Relaxed surfaces of MgZn4O5 (Cmc21)

Miller indices refer to the conventional cell with roughly a = 16.2 Å, b = 5.6 Å, c = 5.2 Å. A slab's termination, or an adsorbate's site, needn't be the most stable one. Unless it was free, the lattice is the bulk crystal's, which may come from another functional.

A (100) slab (4 Mg, 20 O and 16 Zn atoms), relaxed in r2SCAN with the first 16 atoms held:
40
Lattice="5.1935 0 0 0 5.6133 0 0 0 28.9067" pbc="T T F"
Zn 0.006 0.945 12.024
O 3.217 0.93 12.02
O 0.62 4.683 12.02
Zn 2.603 4.668 12.024
O 0.62 1.877 13.645
Zn 2.603 1.861 13.64
O 3.217 3.737 13.645
Zn 0.006 3.752 13.64
O 3.208 0.937 15.27
Zn 5.19 0.934 15.262
O 0.611 4.677 15.27
Zn 2.593 4.679 15.262
O 0.611 1.884 16.883
Mg 2.583 1.865 16.883
O 3.208 3.729 16.883
Mg 5.18 3.748 16.883
O 0.647 1.845 7.192
O 3.244 3.768 7.192
Zn 2.481 2.074 7.386
Zn 5.078 3.539 7.386
Mg 5.188 0.904 8.749
Mg 2.591 4.709 8.749
O 3.226 0.941 8.788
O 0.629 4.673 8.788
O 0.61 1.854 10.387
Zn 2.593 1.887 10.418
Zn 5.19 3.726 10.418
O 3.206 3.76 10.387
Zn 5.186 0.921 18.486
O 3.205 0.95 18.504
O 0.608 4.663 18.504
Zn 2.589 4.692 18.486
O 0.628 1.855 20.121
O 3.225 3.758 20.121
Zn 2.606 1.897 20.17
Zn 0.009 3.716 20.17
Zn 5.068 0.727 21.511
Zn 2.472 4.886 21.511
O 3.237 0.967 21.747
O 0.64 4.646 21.747

A (100) slab (4 Mg, 20 O and 16 Zn atoms), relaxed in r2SCAN:
40
Lattice="5.1935 0 0 0 5.6133 0 0 0 28.907" pbc="T T F"
O 0.639 1.843 7.149
O 3.236 3.77 7.149
Zn 2.477 2.069 7.372
Zn 5.073 3.544 7.372
Zn 0.007 0.906 8.727
Zn 2.603 4.707 8.727
O 3.219 0.956 8.781
O 0.622 4.657 8.781
O 0.62 1.873 10.387
Mg 2.596 1.87 10.419
Mg 0 3.743 10.419
O 3.217 3.74 10.387
Zn 0.014 0.935 12.015
O 3.224 0.937 12.021
O 0.627 4.676 12.021
Zn 2.611 4.678 12.015
O 0.635 1.876 13.636
O 3.232 3.737 13.636
Zn 2.618 1.861 13.651
Zn 0.021 3.752 13.651
Zn 0.021 0.945 15.256
O 3.232 0.931 15.271
O 0.635 4.682 15.271
Zn 2.618 4.668 15.256
O 0.627 1.869 16.886
Zn 2.611 1.872 16.892
Zn 0.014 3.741 16.892
O 3.224 3.744 16.886
Mg 0 0.936 18.488
O 3.217 0.934 18.52
O 0.62 4.679 18.52
Mg 2.596 4.677 18.488
O 0.622 1.851 20.125
O 3.219 3.763 20.125
Zn 2.603 1.9 20.18
Zn 0.007 3.713 20.18
Zn 5.073 0.737 21.535
Zn 2.477 4.876 21.535
O 3.236 0.963 21.758
O 0.639 4.65 21.758

A (110) slab (4 Mg, 20 O and 16 Zn atoms), relaxed in r2SCAN:
40
Lattice="5.1935 0 0 0 8.5739 0 0 0 24.224" pbc="T T F"
O 3.236 0.043 7.163
Zn 5.061 0.229 7.413
O 0.651 1.922 7.555
Zn 2.489 1.66 7.718
O 3.235 5.515 8.229
Mg 2.598 7.311 8.447
Zn 5.06 5.625 8.5
O 0.63 7.392 8.548
Zn 0.023 2.514 9.294
O 3.242 2.466 9.315
Zn 2.626 4.315 9.577
O 0.654 4.331 9.668
O 3.219 7.958 10.274
Mg 0.003 8.005 10.354
O 0.627 1.249 10.719
Zn 2.612 1.214 10.717
O 3.242 4.901 11.392
Zn 0.022 4.91 11.465
Zn 2.621 6.741 11.715
O 0.631 6.766 11.733
Zn 0.024 1.833 12.509
O 3.228 1.808 12.491
O 0.646 3.673 12.832
Zn 2.619 3.664 12.759
O 3.224 7.325 13.505
Zn 0.015 7.36 13.507
O 0.622 0.616 13.95
Mg 2.6 0.568 13.87
O 3.251 4.243 14.556
Zn 0.03 4.259 14.647
O 0.645 6.108 14.909
Zn 2.619 6.06 14.93
O 3.227 1.182 15.676
Zn 2.463 2.949 15.724
Mg 0.001 1.263 15.777
O 0.638 3.059 15.995
Zn 5.086 6.914 16.506
O 3.248 6.652 16.669
Zn 2.464 8.344 16.811
O 0.639 8.531 17.062

A (010) slab (8 Mg, 40 O and 32 Zn atoms), relaxed in r2SCAN:
80
Lattice="5.1935 0 0 0 16.2031 0 0 0 23.7021" pbc="T T F"
O 3.232 0 7.202
O 3.223 3.233 7.19
O 3.207 6.492 7.205
O 3.207 9.711 7.205
O 3.223 12.97 7.19
Mg 5.103 0 7.357
Zn 5.034 3.248 7.55
Zn 5.019 6.476 7.505
Zn 5.019 9.727 7.505
Zn 5.034 12.955 7.55
Zn 2.624 1.613 8.019
Zn 2.621 4.858 7.987
Mg 2.577 8.102 8.025
Zn 2.621 11.345 7.987
Zn 2.624 14.59 8.019
O 0.638 1.61 8.114
O 0.65 4.872 8.144
O 0.65 11.331 8.144
O 0.638 14.594 8.114
O 0.622 8.102 8.157
O 3.225 8.102 9.941
Zn 0.009 1.613 10.032
O 3.238 1.612 9.971
O 3.243 4.859 9.957
O 3.243 11.344 9.957
Zn 0.009 14.59 10.032
O 3.238 14.591 9.971
Zn 0.014 4.86 10.072
Mg 5.19 8.102 10.056
Zn 0.014 11.343 10.072
O 0.647 0 10.945
Mg 2.618 0 10.88
O 0.652 3.232 10.935
Zn 2.637 3.238 10.869
O 0.638 6.49 10.943
Zn 2.622 6.474 10.869
O 0.638 9.713 10.943
Zn 2.622 9.729 10.869
O 0.652 12.971 10.935
Zn 2.637 12.965 10.869
Mg 0.021 0 12.822
O 3.244 0 12.757
Zn 0.04 3.238 12.834
O 3.249 3.232 12.767
Zn 0.025 6.474 12.833
O 3.235 6.49 12.759
Zn 0.025 9.729 12.833
O 3.235 9.713 12.759
Zn 0.04 12.965 12.834
O 3.249 12.971 12.767
Zn 2.61 4.86 13.63
Mg 2.593 8.102 13.646
Zn 2.61 11.343 13.63
O 0.641 1.612 13.731
Zn 2.606 1.613 13.67
O 0.646 4.859 13.745
O 0.646 11.344 13.745
O 0.641 14.591 13.731
Zn 2.606 14.59 13.67
O 0.628 8.102 13.761
O 3.219 8.102 15.545
O 3.235 1.61 15.588
O 3.247 4.872 15.558
O 3.247 11.331 15.558
O 3.235 14.594 15.588
Zn 0.027 1.613 15.683
Zn 0.024 4.858 15.715
Mg 5.174 8.102 15.677
Zn 0.024 11.345 15.715
Zn 0.027 14.59 15.683
Zn 2.437 3.248 16.153
Zn 2.422 6.476 16.197
Zn 2.422 9.727 16.197
Zn 2.437 12.955 16.153
Mg 2.506 0 16.345
O 0.636 0 16.5
O 0.626 3.233 16.512
O 0.611 6.492 16.497
O 0.611 9.711 16.497
O 0.626 12.97 16.512

A (510) slab (8 Mg, 40 O and 32 Zn atoms), relaxed in r2SCAN:
80
Lattice="5.1935 0 0 0 16.2039 0 0 0 23.6885" pbc="T T F"
O 0.626 0 7.189
O 0.632 3.258 7.216
O 0.619 6.477 7.214
O 0.612 9.721 7.184
O 0.615 12.967 7.178
Mg 2.496 3.227 7.351
Zn 2.434 6.488 7.511
Zn 2.43 9.718 7.49
Zn 2.428 12.956 7.511
Zn 2.438 16.19 7.54
Zn 0.029 1.634 7.995
Mg 5.192 4.861 8.037
Zn 0.017 8.1 8.012
Zn 0.018 11.348 7.996
Zn 0.019 14.586 8
O 3.237 1.623 8.105
O 3.228 4.847 8.095
O 3.239 11.335 8.121
O 3.245 14.566 8.138
O 3.23 8.108 8.154
O 0.631 4.863 9.946
O 0.647 1.626 9.957
Zn 2.613 1.622 10.025
Zn 2.599 4.854 10.029
O 0.642 8.114 9.979
O 0.637 11.339 9.953
Zn 2.601 11.339 10.045
O 0.645 14.588 9.959
Mg 2.604 8.096 10.051
Zn 2.611 14.576 10.055
Zn 0.04 0.013 10.87
O 3.248 0.003 10.924
Zn 0.04 3.243 10.878
O 3.248 3.24 10.921
Zn 0.028 6.481 10.874
O 3.236 6.473 10.922
Mg 0.018 9.733 10.875
O 3.242 9.716 10.93
Zn 0.032 12.96 10.858
O 3.24 12.954 10.941
O 0.644 9.731 12.748
O 0.64 0.009 12.767
Zn 2.625 0 12.815
O 0.652 3.241 12.767
Zn 2.637 3.239 12.811
O 0.651 6.478 12.765
Zn 2.637 6.468 12.818
Zn 2.628 9.725 12.83
O 0.645 12.969 12.759
Mg 2.615 12.952 12.813
Zn 0.014 8.109 13.633
Zn 0.004 11.346 13.644
Mg 0.007 14.589 13.638
Zn 0.002 1.627 13.66
O 3.227 1.619 13.742
Zn 0.016 4.859 13.664
O 3.244 4.855 13.731
O 3.242 8.097 13.73
O 3.234 11.346 13.736
O 3.239 14.571 13.71
O 0.633 14.577 15.535
O 0.631 1.634 15.594
O 0.64 4.858 15.584
O 0.648 8.119 15.55
O 0.642 11.35 15.567
Mg 2.595 1.62 15.651
Zn 2.626 4.848 15.694
Zn 2.616 8.099 15.689
Zn 2.614 11.337 15.693
Zn 2.614 14.585 15.677
Zn 5.035 6.495 16.148
Zn 5.024 9.729 16.178
Zn 5.027 12.967 16.199
Zn 5.031 16.197 16.177
Mg 5.092 3.254 16.337
O 3.215 0.004 16.475
O 3.228 3.223 16.472
O 3.223 6.481 16.499
O 3.212 9.719 16.511
O 3.209 12.964 16.504

A (310) slab (6 Mg, 30 O and 24 Zn atoms), relaxed in r2SCAN with the first 24 atoms held:
60
Lattice="5.1935 0 0 0 11.6846 0 0 0 25.7492" pbc="T T F"
Zn 0.006 8.095 10.805
O 3.217 8.087 10.791
Mg 2.583 1.344 11.052
O 0.611 1.358 11.066
O 3.208 11.241 11.571
Zn 5.19 11.234 11.575
O 0.611 4.488 11.839
Zn 2.593 4.496 11.835
O 3.208 2.687 12.344
Mg 5.18 2.701 12.358
O 0.62 7.642 12.619
Zn 2.603 7.634 12.605
O 3.208 5.838 13.138
Zn 5.19 5.843 13.13
O 0.62 10.792 13.393
Zn 2.603 10.777 13.386
Zn 0.006 8.997 13.916
O 3.217 8.983 13.908
Zn 2.593 2.247 14.172
O 0.611 2.252 14.164
O 3.217 0.448 14.683
Zn 0.006 0.455 14.697
Mg 2.583 5.389 14.944
O 0.611 5.403 14.958
O 0.618 8.959 7.198
Mg 2.489 8.85 7.312
O 3.224 7.154 7.698
Zn 5.063 7.394 7.88
O 0.611 0.437 7.971
Zn 2.435 0.358 8.229
O 3.207 10.301 8.402
Mg 5.179 10.36 8.382
O 0.611 3.607 8.728
Zn 2.445 3.544 8.977
Zn 0.018 1.824 9.144
O 3.219 1.799 9.222
O 0.631 6.723 9.529
Zn 2.602 6.711 9.46
Zn 0.012 4.917 9.989
O 3.231 4.933 10.021
O 0.599 9.892 10.245
Zn 2.576 9.868 10.304
Zn 5.173 3.61 15.441
O 3.199 3.602 15.484
O 0.63 8.537 15.725
Zn 2.603 8.552 15.767
O 3.215 6.732 16.236
Mg 5.179 6.776 16.265
O 0.645 0.002 16.537
Zn 2.626 11.654 16.591
Zn 5.047 9.955 16.737
O 3.217 9.873 17.002
O 0.63 3.167 17.312
Zn 2.611 3.102 17.386
Zn 5.038 1.444 17.52
O 3.214 1.339 17.788
Zn 2.466 6.049 17.898
O 0.63 6.309 18.025
Zn 5.051 4.642 18.334
O 3.221 4.489 18.604

A (530) slab (14 Mg, 70 O and 56 Zn atoms), relaxed in r2SCAN:
140
Lattice="5.1935 0 0 0 28.065 0 0 0 24.0654" pbc="T T F"
O 0.644 0.917 7.176
O 3.246 4.622 7.174
O 0.649 6.564 7.187
O 3.243 10.28 7.2
O 0.65 12.207 7.166
O 3.25 15.906 7.169
O 0.649 17.788 7.201
O 3.228 21.49 7.169
O 0.63 23.459 7.174
O 3.244 27.101 7.158
Mg 2.526 17.653 7.263
Mg 5.126 27.23 7.26
Zn 2.484 0.736 7.398
Zn 5.074 4.872 7.429
Zn 2.48 6.313 7.424
Zn 5.076 10.511 7.396
Zn 2.487 11.979 7.386
Zn 5.088 16.09 7.408
Zn 5.056 21.766 7.431
Zn 2.456 23.18 7.425
Zn 0.019 1.873 8.726
Zn 0.009 7.52 8.748
Mg 2.597 9.313 8.748
Zn 2.628 14.952 8.718
O 3.227 18.701 8.748
Mg 0.006 18.75 8.747
Zn 2.613 26.176 8.741
O 3.233 1.838 8.804
O 0.638 3.741 8.813
Zn 2.614 3.692 8.752
O 3.228 7.464 8.793
O 0.63 9.382 8.801
Zn 0.025 13.128 8.759
O 3.241 13.088 8.792
O 0.652 14.978 8.804
O 0.624 20.612 8.786
Zn 2.603 20.557 8.765
O 3.227 24.307 8.801
Zn 0.012 24.366 8.788
O 0.628 26.218 8.762
Mg 2.599 0.924 10.428
O 0.627 0.955 10.421
Zn 0.019 4.694 10.449
O 3.228 4.654 10.408
Zn 2.614 6.528 10.433
O 0.631 6.566 10.409
Mg 0.001 10.295 10.437
O 3.219 10.262 10.39
Zn 2.607 12.149 10.42
O 0.624 12.159 10.408
Zn 0.021 15.924 10.428
O 3.234 15.898 10.392
O 0.622 17.806 10.383
Zn 2.606 17.762 10.396
Zn 0.004 21.528 10.436
O 3.216 21.503 10.413
O 0.627 23.402 10.418
Zn 2.61 23.377 10.444
Zn 0.008 27.149 10.399
O 3.219 27.122 10.397
Mg 0.004 1.884 12.034
O 3.226 1.864 12.027
Zn 2.61 3.748 12.043
O 3.237 7.476 12.034
O 0.63 9.361 12.037
Zn 2.614 9.351 12.04
Zn 0.017 13.101 12.025
O 3.227 13.091 12.029
O 0.64 14.976 12.032
Zn 2.626 14.967 12.012
Zn 0.013 18.705 12.022
O 3.223 18.71 12.009
O 0.63 20.589 12.038
Mg 2.601 20.568 12.031
O 0.633 26.202 12.015
Zn 2.617 26.184 12.013
O 0.627 3.743 12.056
Zn 0.029 7.485 12.054
Zn 0.02 24.333 12.053
O 3.23 24.315 12.051
Zn 2.601 0.924 13.63
Zn 2.618 6.529 13.637
Zn 0.01 10.304 13.645
Mg 2.598 12.157 13.628
Zn 0.017 15.925 13.633
Zn 2.616 17.758 13.616
Mg 0.002 21.528 13.638
O 3.224 21.498 13.644
Zn 0.013 27.14 13.621
O 3.224 27.116 13.647
O 0.619 0.949 13.653
O 3.219 4.646 13.683
Zn 0.01 4.69 13.67
O 0.637 6.554 13.674
O 3.221 10.294 13.657
O 0.622 12.191 13.676
O 3.228 15.886 13.656
O 0.632 17.798 13.658
O 0.622 23.395 13.669
Zn 2.605 23.368 13.667
O 3.22 1.841 15.28
Zn 0.006 1.895 15.3
Mg 2.603 3.702 15.318
O 0.63 3.751 15.318
Zn 0.031 7.501 15.348
O 3.249 7.474 15.261
Zn 2.621 9.324 15.306
O 0.644 9.364 15.274
Mg 0 13.139 15.317
O 3.227 13.07 15.265
Zn 2.606 14.933 15.317
O 0.632 14.989 15.273
O 3.235 18.711 15.252
Zn 0.018 18.76 15.313
O 0.636 20.615 15.261
Zn 2.615 20.58 15.339
Zn 0.016 24.341 15.324
O 3.225 24.3 15.303
O 0.631 26.21 15.264
Zn 2.609 26.151 15.277
Zn 2.459 0.687 16.634
Zn 5.077 16.14 16.641
Zn 2.477 17.58 16.637
Zn 5.053 27.338 16.641
Zn 2.491 6.362 16.658
Zn 5.083 10.474 16.68
Zn 2.48 11.941 16.669
Zn 5.081 21.716 16.667
Mg 5.122 4.8 16.803
Mg 2.529 23.287 16.806
O 0.632 0.963 16.897
O 3.246 4.664 16.864
O 0.653 6.546 16.896
O 3.247 10.245 16.899
O 0.646 12.173 16.865
O 3.245 15.888 16.878
O 0.649 17.83 16.892
O 3.241 21.535 16.889
O 0.647 23.416 16.908
O 3.227 27.059 16.891
